Relaxed crystal structures

Ge2SeS (R3m), relaxed in r2SCAN+rVV10:
{"group": "R3m", "cell": {"a": 3.832, "c": 20.498}, "sites": [["Ge", "3a", 0, 0, 0], ["Ge", "3a", 0, 0, 0.5057], ["Se", "3a", 0, 0, 0.7343], ["S", "3a", 0, 0, 0.2323]]}

Ge2SeS (R3m), relaxed in r2SCANh:
{"group": "R3m", "cell": {"a": 3.562, "c": 30.079}, "sites": [["Ge", "3a", 0, 0, 0], ["Ge", "3a", 0, 0, 0.5028], ["Se", "3a", 0, 0, 0.7147], ["S", "3a", 0, 0, 0.2128]]}

Pb2SeS (R-3m), relaxed in r2SCAN+rVV10:
{"group": "R-3m", "cell": {"a": 4.272, "c": 20.928}, "sites": [["Pb", "6c", 0, 0, 0.2469], ["Se", "3a", 0, 0, 0], ["S", "3b", 0, 0, 0.5]]}

Sb2Se2S (P63mc), relaxed in r2SCAN+rVV10:
{"group": "P6_3mc", "cell": {"a": 3.979, "c": 19.18}, "sites": [["Sb", "2a", 0, 0, 0.1592], ["Sb", "2b", "1/3", "2/3", 0.3432], ["Se", "2b", "1/3", "2/3", 0.0775], ["Se", "2a", 0, 0, 0.4248], ["S", "2b", "1/3", "2/3", 0.7511]]}

Cd2Se3S (P21), relaxed in r2SCAN+rVV10:
{"group": "P2_1", "cell": {"a": 6.561, "b": 6.553, "c": 6.569, "beta": 89.64}, "sites": [["Cd", "2a", 0.0109, 0.006, 0.7487], ["Cd", "2a", 0.4991, 0.9945, 0.2627], ["Se", "2a", 0.4006, 0.4007, 0.151], ["Se", "2a", 0.1056, 0.606, 0.6438], ["Se", "2a", 0.8954, 0.4002, 0.8526], ["S", "2a", 0.5953, 0.5998, 0.3471]]}

Sb2Se2S (R3m), relaxed in r2SCAN+rVV10:
{"group": "R3m", "cell": {"a": 3.983, "c": 28.615}, "sites": [["Sb", "3a", 0, 0, 0.4], ["Sb", "3a", 0, 0, 0.6004], ["Se", "3a", 0, 0, 0.0007], ["Se", "3a", 0, 0, 0.2124], ["S", "3a", 0, 0, 0.7815]]}

Sb4Se5S (R3m), relaxed in r2SCAN+rVV10:
{"group": "R3m", "cell": {"a": 4.007, "c": 57.602}, "sites": [["Sb", "3a", 0, 0, 0.6995], ["Sb", "3a", 0, 0, 0.7984], ["Sb", "3a", 0, 0, 0.1973], ["Sb", "3a", 0, 0, 0.3005], ["Se", "3a", 0, 0, 0.0001], ["Se", "3a", 0, 0, 0.1048], ["Se", "3a", 0, 0, 0.498], ["Se", "3a", 0, 0, 0.891], ["Se", "3a", 0, 0, 0.6067], ["S", "3a", 0, 0, 0.3898]]}

Hg2Se3S (P21), relaxed in r2SCAN+rVV10:
{"group": "P2_1", "cell": {"a": 5.913, "b": 7.373, "c": 7.165, "beta": 90.39}, "sites": [["Hg", "2a", -0.009, 0.006, 0.7141], ["Hg", "2a", 0.4912, 0.9428, 0.2665], ["Se", "2a", 0.3943, 0.3834, 0.1832], ["Se", "2a", 0.1158, 0.5801, 0.6856], ["Se", "2a", 0.9011, 0.3723, 0.8629], ["S", "2a", 0.6066, 0.5673, 0.359]]}

Tl2SeS (Fmmm), relaxed in r2SCAN+rVV10:
{"group": "Fmmm", "cell": {"a": 11.111, "b": 11.234, "c": 6.95}, "sites": [["Tl", "8i", 0, 0, 0.2547], ["Tl", "8f", 0.25, 0.25, 0.25], ["Se", "8g", 0.1815, 0, 0], ["S", "8h", 0, 0.3276, 0]]}

Cd2Se3S (P21), relaxed in r2SCAN:
{"group": "P2_1", "cell": {"a": 6.599, "b": 6.59, "c": 6.609, "beta": 89.68}, "sites": [["Cd", "2a", 0.0108, 0.006, 0.7485], ["Cd", "2a", 0.4989, 0.9948, 0.2629], ["Se", "2a", 0.4013, 0.4016, 0.1516], ["Se", "2a", 0.1051, 0.6056, 0.6445], ["Se", "2a", 0.896, 0.4006, 0.8521], ["S", "2a", 0.595, 0.5994, 0.3469]]}

Cd2Se3S (Cm), relaxed in r2SCAN+rVV10:
{"group": "Cm", "cell": {"a": 8.177, "b": 8.26, "c": 4.353, "beta": 89.9}, "sites": [["Cd", "4b", 0.25, 0.2485, 0], ["Se", "4b", -0.0016, 0.1441, 0.3425], ["Se", "2a", 0.6314, 0, 0.676], ["S", "2a", 0.3572, 0, 0.7083]]}

Cd2Se3S (Pm), relaxed in r2SCAN+rVV10:
{"group": "Pm", "cell": {"a": 5.281, "b": 4.171, "c": 6.585, "beta": 89.57}, "sites": [["Cd", "1a", 0, 0, 0], ["Cd", "1b", 0.5185, 0.5, 0.4833], ["Se", "1a", 0.1928, 0, 0.3869], ["Se", "1a", 0.832, 0, 0.6003], ["Se", "1b", 0.3413, 0.5, 0.8937], ["S", "1b", 0.6849, 0.5, 0.0918]]}

Cd2Se3S (Pc), relaxed in r2SCAN+rVV10:
{"group": "Pc", "cell": {"a": 6.564, "b": 6.556, "c": 6.564, "beta": 89.61}, "sites": [["Cd", "2a", 0.989, 0.7469, 0.003], ["Cd", "2a", 0.5039, 0.7385, 0.4944], ["Se", "2a", 0.4016, 0.1506, 0.4018], ["Se", "2a", 0.1034, 0.3536, 0.8964], ["Se", "2a", 0.8931, 0.1478, 0.1051], ["S", "2a", 0.5962, 0.3496, 0.5981]]}
